Relaxed surfaces of LiSbCu (F-43m)

Miller indices refer to the conventional cell with roughly a = 6.0 Å. A slab's termination, or an adsorbate's site, needn't be the most stable one. Unless it was free, the lattice is the bulk crystal's, which may come from another functional.

A (111) slab (5 Cu, 5 Li and 5 Sb atoms), relaxed in PBEsol with the first 7 atoms held:
15
Lattice="4.2194 0 0 -2.1097 3.6541 0 0 0 29.7832" pbc="T T F"
Cu 0 0 11.446
Li 0 2.436 12.308
Sb 0 0 14.03
Cu 0 2.436 14.892
Li 2.11 1.218 15.753
Sb 0 2.436 17.475
Cu 2.11 1.218 18.337
Sb 0 2.436 7.314
Cu 2.11 1.218 7.909
Li 0 0 8.882
Sb 2.11 1.218 10.549
Li 0 0 19.083
Sb 2.11 1.218 21.015
Cu 0 0 21.59
Li 0 2.436 22.429

A (111) slab (10 Cu, 10 Li and 10 Sb atoms), relaxed in PBEsol with the first 16 atoms held:
30
Lattice="4.2194 0 0 0 7.3083 0 0 0 31.5058" pbc="T T F"
Sb 0 0 12.308
Sb 2.11 3.654 12.308
Cu 0 2.436 13.169
Cu 2.11 6.09 13.169
Li 2.11 1.218 14.03
Li 0 4.872 14.03
Sb 0 2.436 15.753
Sb 2.11 6.09 15.753
Cu 2.11 1.218 16.614
Cu 0 4.872 16.614
Li 0 0 17.475
Li 2.11 3.654 17.475
Sb 2.11 1.218 19.198
Sb 0 4.872 19.198
Cu 0 0 20.059
Cu 2.11 3.654 20.059
Li 0 0.013 7.307
Sb 2.11 1.207 8.842
Sb 0 4.889 8.938
Cu 2.11 3.648 9.615
Cu 0 0.015 9.745
Li 0 2.451 10.55
Li 2.11 6.088 10.582
Li 2.11 6.088 20.814
Li 0 2.436 20.855
Sb 0 0.019 22.664
Sb 2.11 3.644 22.733
Cu 2.11 6.129 23.27
Cu 0 2.411 23.358
Li 0 4.907 24.144

A (110) slab (7 Cu, 7 Li and 7 Sb atoms), relaxed in PBEsol:
21
Lattice="4.2194 0 0 0 5.9672 0 0 0 26.9383" pbc="T T F"
Sb 0 2.95 7.121
Li 0 5.962 7.138
Cu 2.11 1.648 7.313
Cu 0 4.438 9.204
Sb 2.11 5.951 9.23
Li 2.11 3.015 9.354
Li 0 5.943 11.331
Cu 2.11 1.464 11.358
Sb 0 2.961 11.378
Li 2.11 2.963 13.469
Cu 0 4.463 13.469
Sb 2.11 5.964 13.469
Cu 2.11 1.464 15.58
Sb 0 2.961 15.56
Li 0 5.943 15.607
Li 2.11 3.015 17.584
Cu 0 4.438 17.735
Sb 2.11 5.951 17.708
Cu 2.11 1.648 19.626
Sb 0 2.95 19.817
Li 0 5.962 19.8

A (331) slab (10 Cu, 10 Li and 10 Sb atoms), relaxed in PBEsol with the first 12 atoms held:
30
Lattice="4.2194 0 0 2.1097 9.1961 0 0 0 27.2852" pbc="T T F"
Sb 4.219 3.872 11.247
Cu 2.11 2.42 11.589
Li 4.219 0.968 11.931
Sb 2.11 7.26 12.616
Cu 4.219 5.808 12.958
Li 2.11 4.356 13.3
Sb 2.11 1.452 13.985
Cu 0 0 14.327
Li 4.219 7.744 14.669
Sb 4.219 4.84 15.354
Cu 2.11 3.388 15.696
Li 4.219 1.936 16.038
Sb 4.218 2.85 7.232
Cu 2.108 1.643 7.617
Li 2.109 9.174 7.85
Sb 2.108 6.271 8.633
Cu 4.219 4.872 8.74
Li 2.109 3.497 9.286
Sb 2.108 0.491 9.865
Cu 2.109 8.228 10.225
Li 4.219 6.74 10.577
Sb 2.111 8.201 16.72
Cu 4.221 6.754 17.117
Li 2.112 5.349 17.313
Sb 2.112 2.399 18.219
Cu 4.222 1.011 18.267
Li 4.222 8.67 18.786
Sb 4.222 5.848 19.518
Cu 2.112 4.532 19.631
Li 4.222 3.051 19.941

A (100) slab (10 Cu, 10 Li and 10 Sb atoms), relaxed in PBEsol:
30
Lattice="5.9672 0 0 0 5.9672 0 0 0 29.198" pbc="T T F"
Cu 1.492 4.475 7.53
Li 5.852 0.114 8.632
Li 3.098 2.87 8.632
Sb 3.034 0.049 8.661
Sb 5.917 2.934 8.661
Cu 1.492 1.492 10.11
Cu 4.475 4.475 10.116
Li 0.006 2.987 11.585
Sb 2.977 2.988 11.62
Sb 0.007 5.963 11.62
Li 2.978 5.963 11.585
Cu 4.475 1.492 13.099
Cu 1.492 4.475 13.107
Li 0 0 14.599
Sb 2.985 0 14.599
Li 2.983 2.984 14.599
Sb 5.966 2.984 14.599
Cu 1.492 1.492 16.091
Cu 4.475 4.475 16.099
Sb 0.007 0.004 17.578
Li 2.978 0.004 17.613
Li 0.006 2.98 17.613
Sb 2.977 2.979 17.578
Cu 4.475 1.492 19.082
Cu 1.492 4.475 19.088
Sb 5.917 3.033 20.537
Sb 3.034 5.918 20.537
Li 3.098 3.098 20.566
Li 5.852 5.853 20.566
Cu 1.492 1.492 21.668
